Relaxed structures: Fm-3m KCl(100) on Pa-3 ZnSe2(100)

2 cells of KCl(100) on 1 of ZnSe2(100), with [010] along [010]; the film is strained by +0.6% and +0.6% in the plane and +0.1% along its normal. The learned potential PET-MAD placed the film on the substrate, for up to three pairs of terminations. DFT then relaxed up to 6 Å on each side of the interface, with the rest of the substrate held and the rest of the film rigid, and the same atoms of each slab alone.

The interface (12 Cl, 12 K, 32 Se and 16 Zn atoms), relaxed in r2SCAN+rVV10:
72
Lattice="6.2798 0 0 0 6.2798 0 0 0 56" pbc="T T F"
Se 5.584 0.822 6.905
Se 3.84 3.956 6.902
Zn 3.36 0.041 7.867
Zn 6.068 3.19 7.873
Se 2.442 2.524 8.192
Se 0.701 5.669 8.194
Se 5.577 2.444 10.182
Se 3.848 5.583 10.183
Zn 3.076 3.109 10.699
Zn 0.075 6.248 10.701
Se 2.453 0.691 11.484
Se 0.694 3.829 11.485
Se 5.596 0.683 13.239
Se 3.823 3.823 13.239
Zn 3.14 0 13.922
Zn 0 3.14 13.922
Se 2.457 2.457 14.605
Se 0.683 5.596 14.605
Se 5.596 2.457 16.379
Se 3.823 5.596 16.379
Zn 0 0 17.062
Zn 3.14 3.14 17.062
Se 2.457 0.683 17.745
Se 0.683 3.823 17.745
Se 5.596 0.683 19.519
Se 3.823 3.823 19.519
Zn 3.14 0 20.202
Zn 0 3.14 20.202
Se 2.457 2.457 20.885
Se 0.683 5.596 20.885
Se 5.596 2.457 22.659
Se 3.823 5.596 22.659
Zn 0 0 23.342
Zn 3.14 3.14 23.342
Se 2.457 0.683 24.025
Se 0.683 3.823 24.025
Se 5.587 0.699 25.79
Se 3.827 3.837 25.79
Zn 6.213 3.12 26.562
Zn 3.204 6.259 26.563
Se 2.428 2.46 27.107
Se 0.707 5.601 27.106
Se 5.576 2.521 29.071
Se 3.837 5.661 29.072
Zn 0.208 0.063 29.436
Zn 2.924 3.203 29.436
Se 2.453 0.828 30.363
Se 0.68 3.966 30.363
Cl 6.27 0.527 33.401
Cl 3.119 3.667 33.406
K 3.151 0.516 33.557
K 6.239 3.656 33.554
Cl 3.124 0.545 36.613
K 6.265 0.545 36.579
K 3.117 3.685 36.58
Cl 6.257 3.686 36.612
K 3.121 0.548 39.71
Cl 6.261 0.548 39.71
Cl 3.121 3.688 39.71
K 6.261 3.688 39.71
Cl 3.121 0.548 42.834
K 6.261 0.548 42.834
K 3.121 3.688 42.834
Cl 6.261 3.688 42.834
Cl 6.257 0.547 45.958
K 3.134 0.557 45.959
Cl 3.117 3.687 45.958
K 6.273 3.697 45.959
Cl 3.123 0.547 49.077
K 6.264 0.549 49.059
K 3.124 3.689 49.059
Cl 6.263 3.687 49.077

The strained slab of Fm-3m KCl(100) alone (12 Cl and 12 K atoms), relaxed in r2SCAN+rVV10:
24
Lattice="6.2798 0 0 0 6.2798 0 0 0 28.8" pbc="T T F"
K 3.141 0.557 6.631
Cl 6.273 0.558 6.604
Cl 3.128 3.699 6.602
K 6.265 3.698 6.622
Cl 3.128 0.554 9.711
K 6.272 0.552 9.709
K 3.125 3.695 9.707
Cl 6.263 3.694 9.708
K 3.122 0.554 12.831
Cl 6.262 0.554 12.831
Cl 3.122 3.694 12.831
K 6.262 3.694 12.831
Cl 3.122 0.554 15.955
K 6.262 0.554 15.955
K 3.122 3.694 15.955
Cl 6.262 3.694 15.955
K 3.134 0.563 19.081
Cl 6.257 0.553 19.079
Cl 3.118 3.693 19.079
K 6.274 3.703 19.081
Cl 3.123 0.553 22.198
K 6.264 0.555 22.181
K 3.124 3.695 22.181
Cl 6.263 3.693 22.198
